Relaxed crystal structures

LiVPO4 (Cmcm), relaxed in r2SCAN+U:
{"group": "Cmcm", "cell": {"a": 5.535, "b": 8.382, "c": 6.089}, "sites": [["Li", "4c", 0, 0.3359, 0.25], ["V", "4a", 0, 0, 0], ["P", "4c", 0, 0.6469, 0.25], ["O", "8f", 0, 0.2512, 0.5435], ["O", "8g", 0.2231, 0.5317, 0.25]]}

LiVPO4 (Cmcm), relaxed in PBE+U:
{"group": "Cmcm", "cell": {"a": 5.594, "b": 8.485, "c": 6.169}, "sites": [["Li", "4c", 0, 0.337, 0.25], ["V", "4a", 0, 0, 0], ["P", "4c", 0, 0.6477, 0.25], ["O", "8f", 0, 0.2511, 0.5438], ["O", "8g", 0.2229, 0.5324, 0.25]]}

MgVSiO4 (Cmcm), relaxed in r2SCAN+U:
{"group": "Cmcm", "cell": {"a": 5.654, "b": 8.65, "c": 6.152}, "sites": [["Mg", "4c", 0, 0.3381, 0.25], ["V", "4a", 0, 0, 0], ["Si", "4c", 0, 0.6477, 0.25], ["O", "8f", 0, 0.2453, 0.5359], ["O", "8g", 0.2252, 0.5244, 0.25]]}

LiVBO4 (Cmcm), relaxed in r2SCAN+U:
{"group": "Cmcm", "cell": {"a": 5.094, "b": 7.602, "c": 5.997}, "sites": [["Li", "4c", 0, 0.3306, 0.25], ["V", "4a", 0, 0, 0], ["B", "4c", 0, 0.6551, 0.25], ["O", "8f", 0, 0.2349, 0.5532], ["O", "8g", 0.2391, 0.5381, 0.25]]}

BeVSiO4 (Cmcm), relaxed in r2SCAN+U:
{"group": "Cmcm", "cell": {"a": 5.716, "b": 8.329, "c": 5.527}, "sites": [["Be", "4c", 0, 0.3543, 0.25], ["V", "4a", 0, 0, 0], ["Si", "4c", 0, 0.6386, 0.25], ["O", "8f", 0, 0.2574, 0.5022], ["O", "8g", 0.2115, 0.502, 0.25]]}

BeAlVO4 (Cmcm), relaxed in r2SCAN+U:
{"group": "Cmcm", "cell": {"a": 5.524, "b": 8.128, "c": 5.712}, "sites": [["Be", "4c", 0, 0.3457, 0.25], ["V", "4a", 0, 0, 0], ["Al", "4c", 0, 0.6486, 0.25], ["O", "8f", 0, 0.2413, 0.4864], ["O", "8g", 0.2294, 0.4913, 0.25]]}

AlVBO4 (Cmcm), relaxed in r2SCAN+U:
{"group": "Cmcm", "cell": {"a": 5.611, "b": 8.256, "c": 5.522}, "sites": [["Al", "4c", 0, 0.358, 0.25], ["V", "4a", 0, 0, 0], ["B", "4c", 0, 0.6459, 0.25], ["O", "8f", 0, 0.2578, 0.5312], ["O", "8g", 0.2086, 0.5231, 0.25]]}

VHPO4 (Cmcm), relaxed in r2SCAN+U:
{"group": "Cmcm", "cell": {"a": 5.755, "b": 8.683, "c": 5.025}, "sites": [["H", "4c", 0, 0.2763, 0.25], ["V", "4a", 0, 0, 0], ["P", "4c", 0, 0.6432, 0.25], ["O", "8f", 0, 0.2505, 0.4981], ["O", "8g", 0.2165, 0.5414, 0.25]]}

VHPO4 (Cmc21), relaxed in r2SCAN+U:
{"group": "Cmc2_1", "cell": {"a": 5.506, "b": 8.402, "c": 6.114}, "sites": [["H", "4a", 0, 0.3212, 0.373], ["V", "4a", 0, -0.0001, -0.0277], ["P", "4a", 0, 0.6377, 0.2304], ["O", "4a", 0, 0.2592, 0.5074], ["O", "4a", 0, 0.2434, 0.9111], ["O", "8b", 0.2273, 0.5315, 0.2242]]}

ZnVSiO4 (Cmcm), relaxed in r2SCAN+U:
{"group": "Cmcm", "cell": {"a": 5.677, "b": 8.698, "c": 6.06}, "sites": [["Zn", "4c", 0, 0.336, 0.25], ["V", "4a", 0, 0, 0], ["Si", "4c", 0, 0.6461, 0.25], ["O", "8f", 0, 0.2443, 0.5343], ["O", "8g", 0.2257, 0.5253, 0.25]]}

RuVO5 (Cmcm), relaxed in r2SCAN+U:
{"group": "Cmcm", "cell": {"a": 6.641, "b": 11.936, "c": 5.397}, "sites": [["Ru", "4c", 0, 0.1034, 0.25], ["V", "4c", 0, 0.6938, 0.25], ["O", "4a", 0, 0, 0], ["O", "8f", 0, 0.2228, 0.4951], ["O", "8g", 0.2076, 0.609, 0.25]]}

RuVO5 (Cmc21), relaxed in r2SCAN+U:
{"group": "Cmc2_1", "cell": {"a": 6.647, "b": 11.813, "c": 5.331}, "sites": [["Ru", "4a", 0, 0.1038, 0], ["V", "4a", 0, 0.3062, 0.481], ["O", "4a", 0, 0.018, 0.284], ["O", "4a", 0, 0.2045, 0.7047], ["O", "4a", 0, 0.2413, 0.1941], ["O", "8b", 0.2077, 0.3909, 0.5024]]}

RuVO5 (C2/c), relaxed in r2SCAN+U:
{"group": "C2/c", "cell": {"a": 7.625, "b": 7.661, "c": 7.253, "beta": 118.85}, "sites": [["Ru", "4b", 0, 0.5, 0], ["V", "4e", 0, 0.1189, 0.25], ["O", "4e", 0, 0.55, 0.25], ["O", "8f", 0.2091, -0.0094, 0.3497], ["O", "8f", -0.0094, 0.2528, 0.0568]]}

RuVO5 (Cc), relaxed in r2SCAN+U:
{"group": "Cc", "cell": {"a": 12.146, "b": 4.659, "c": 5.271, "beta": 102.34}, "sites": [["Ru", "4a", 0.14, 0.2539, 0.25], ["V", "4a", 0.8588, 0.2388, 0.2136], ["O", "4a", -0.0074, 0.0998, 0.2126], ["O", "4a", 0.101, 0.4357, 0.9367], ["O", "4a", 0.8878, 0.4479, 0.4716], ["O", "4a", 0.2952, 0.4313, 0.3313], ["O", "4a", 0.701, 0.4205, 0.0967]]}
